Relaxed structures from a DFT study of these cases:
- Rh (Fm-3m)
- pseudomorphic Rh on Au(100)

They can include metastable forms and reference structures, such as a clean host or a free molecule. Learned potentials proposed many of the starting structures, and made any amorphous part.

Whole layers (Au9Rh, net moment 1.3 μB), relaxed in r2SCAN+rVV10 with the first 2 atoms held:
10
Lattice="2.8996 0 0 0 2.8996 0 0 0 38.4" pbc="T T F"
Au 0 0 2
Au 1.45 1.45 4.05
Au 0 0 6.099
Au 1.45 1.45 8.153
Au 0 0 10.206
Au 1.45 1.45 12.26
Au 0 0 14.313
Au 1.45 1.45 16.365
Au 0 0 18.42
Rh 1.45 1.45 20.272

Whole layers (Au9Rh, net moment 1.1 μB), relaxed in PBEsol with the first 2 atoms held:
10
Lattice="2.8872 0 0 0 2.8872 0 0 0 38.236" pbc="T T F"
Au 0 0 1.991
Au 1.444 1.444 4.033
Au 0 0 6.07
Au 1.444 1.444 8.113
Au 0 0 10.155
Au 1.444 1.444 12.198
Au 0 0 14.241
Au 1.444 1.444 16.282
Au 0 0 18.32
Rh 1.444 1.444 20.154

Whole layers (Au9Rh, net moment 1.1 μB), relaxed in rev-vdW-DF2 with the first 2 atoms held:
10
Lattice="2.9225 0 0 0 2.9225 0 0 0 38.7026" pbc="T T F"
Au 0 0 2.016
Au 1.461 1.461 4.082
Au 0 0 6.145
Au 1.461 1.461 8.215
Au 0 0 10.284
Au 1.461 1.461 12.353
Au 0 0 14.422
Au 1.461 1.461 16.488
Au 0 0 18.553
Rh 1.461 1.461 20.411

Whole layers (Au9Rh, net moment 1.2 μB), relaxed in RPBE with the first 2 atoms held:
10
Lattice="2.9686 0 0 0 2.9686 0 0 0 39.3132" pbc="T T F"
Au 0 0 2.048
Au 1.484 1.484 4.147
Au 0 0 6.242
Au 1.484 1.484 8.346
Au 0 0 10.448
Au 1.484 1.484 12.55
Au 0 0 14.653
Au 1.484 1.484 16.752
Au 0 0 18.852
Rh 1.484 1.484 20.724

Whole layers (Au9Rh2, net moment 2.8 μB), relaxed in r2SCAN+rVV10 with the first 2 atoms held:
11
Lattice="2.8996 0 0 0 2.8996 0 0 0 38.4" pbc="T T F"
Au 0 0 2
Au 1.45 1.45 4.05
Au 0 0 6.102
Au 1.45 1.45 8.157
Au 0 0 10.212
Au 1.45 1.45 12.268
Au 0 0 14.32
Au 1.45 1.45 16.373
Au 0 0 18.425
Rh 1.45 1.45 20.404
Rh 0 0 21.984

Whole layers (Au9Rh2), relaxed in PBEsol with the first 2 atoms held:
11
Lattice="2.8872 0 0 0 2.8872 0 0 0 38.236" pbc="T T F"
Au 0 0 1.991
Au 1.444 1.444 4.033
Au 0 0 6.072
Au 1.444 1.444 8.115
Au 0 0 10.158
Au 1.444 1.444 12.203
Au 0 0 14.244
Au 1.444 1.444 16.286
Au 0 0 18.328
Rh 1.444 1.444 20.259
Rh 0 0 21.818

Whole layers (Au9Rh2), relaxed in rev-vdW-DF2 with the first 2 atoms held:
11
Lattice="2.9225 0 0 0 2.9225 0 0 0 38.7026" pbc="T T F"
Au 0 0 2.016
Au 1.461 1.461 4.082
Au 0 0 6.147
Au 1.461 1.461 8.216
Au 0 0 10.286
Au 1.461 1.461 12.356
Au 0 0 14.423
Au 1.461 1.461 16.491
Au 0 0 18.559
Rh 1.461 1.461 20.505
Rh 0 0 22.066

Whole layers (Au9Rh2), relaxed in RPBE with the first 2 atoms held:
11
Lattice="2.9686 0 0 0 2.9686 0 0 0 39.3132" pbc="T T F"
Au 0 0 2.048
Au 1.484 1.484 4.147
Au 0 0 6.243
Au 1.484 1.484 8.346
Au 0 0 10.449
Au 1.484 1.484 12.553
Au 0 0 14.654
Au 1.484 1.484 16.755
Au 0 0 18.859
Rh 1.484 1.484 20.832
Rh 0 0 22.385

Whole layers (Au9Rh3, net moment 0.8 μB), relaxed in r2SCAN+rVV10 with the first 2 atoms held:
12
Lattice="2.8996 0 0 0 2.8996 0 0 0 38.4" pbc="T T F"
Au 0 0 2
Au 1.45 1.45 4.05
Au 0 0 6.1
Au 1.449 1.449 8.155
Au 2.899 2.899 10.208
Au 1.449 1.449 12.262
Au 2.899 2.899 14.315
Au 1.448 1.448 16.364
Au 2.898 2.898 18.408
Rh 1.448 1.448 20.337
Rh 2.898 2.898 22.014
Rh 1.448 1.448 23.652

Whole layers (Au9Rh3), relaxed in PBEsol with the first 2 atoms held:
12
Lattice="2.8872 0 0 0 2.8872 0 0 0 38.236" pbc="T T F"
Au 0 0 1.991
Au 1.444 1.444 4.033
Au 0 0 6.071
Au 1.444 1.444 8.114
Au 2.887 2.887 10.157
Au 1.443 1.443 12.201
Au 2.887 2.887 14.243
Au 1.443 1.443 16.282
Au 2.887 2.887 18.315
Rh 1.443 1.443 20.239
Rh 2.887 2.887 21.918
Rh 1.443 1.443 23.56

Whole layers (Au9Rh3), relaxed in rev-vdW-DF2 with the first 2 atoms held:
12
Lattice="2.9225 0 0 0 2.9225 0 0 0 38.7026" pbc="T T F"
Au 0 0 2.016
Au 1.461 1.461 4.082
Au 0 0 6.146
Au 1.461 1.461 8.216
Au 0 0 10.286
Au 1.461 1.461 12.355
Au 0 0 14.424
Au 1.461 1.461 16.488
Au 0 0 18.546
Rh 1.461 1.461 20.487
Rh 0 0 22.165
Rh 1.461 1.461 23.813

Whole layers (Au9Rh3), relaxed in RPBE with the first 2 atoms held:
12
Lattice="2.9686 0 0 0 2.9686 0 0 0 39.3132" pbc="T T F"
Au 0 0 2.048
Au 1.484 1.484 4.147
Au 0 0 6.244
Au 1.484 1.484 8.347
Au 0 0 10.451
Au 1.484 1.484 12.553
Au 0 0 14.656
Au 1.484 1.484 16.753
Au 0 0 18.846
Rh 1.484 1.484 20.814
Rh 0 0 22.493
Rh 1.484 1.484 24.144

Whole layers (Au9Rh, net moment 1 μB), relaxed in r2SCAN+rVV10 with the first 2 atoms held:
10
Lattice="2.8996 0 0 0 2.8996 0 0 0 38.4" pbc="T T F"
Au 0 0 2
Au 1.45 1.45 4.05
Au 0 0 6.098
Au 1.45 1.45 8.152
Au 0 0 10.203
Au 1.45 1.45 12.256
Au 0 0 14.307
Au 1.45 1.45 16.35
Rh 0 0 18.235
Au 1.45 1.45 20.084

Whole layers (Au9Rh, net moment 0.6 μB), relaxed in PBEsol with the first 2 atoms held:
10
Lattice="2.8872 0 0 0 2.8872 0 0 0 38.236" pbc="T T F"
Au 0 0 1.991
Au 1.444 1.444 4.033
Au 0 0 6.071
Au 1.444 1.444 8.117
Au 0 0 10.16
Au 1.444 1.444 12.205
Au 0 0 14.247
Au 1.444 1.444 16.279
Rh 0 0 18.149
Au 1.444 1.444 19.983

Whole layers (Au9Rh, net moment 0.6 μB), relaxed in rev-vdW-DF2 with the first 2 atoms held:
10
Lattice="2.9225 0 0 0 2.9225 0 0 0 38.7026" pbc="T T F"
Au 0 0 2.016
Au 1.461 1.461 4.082
Au 0 0 6.145
Au 1.461 1.461 8.215
Au 0 0 10.282
Au 1.461 1.461 12.352
Au 0 0 14.419
Au 1.461 1.461 16.474
Rh 0 0 18.357
Au 1.461 1.461 20.212

Whole layers (Au9Rh, net moment 0.8 μB), relaxed in RPBE with the first 2 atoms held:
10
Lattice="2.9686 0 0 0 2.9686 0 0 0 39.3132" pbc="T T F"
Au 0 0 2.048
Au 1.484 1.484 4.147
Au 0 0 6.241
Au 1.484 1.484 8.345
Au 0 0 10.445
Au 1.484 1.484 12.548
Au 0 0 14.648
Au 1.484 1.484 16.737
Rh 0 0 18.642
Au 1.484 1.484 20.513
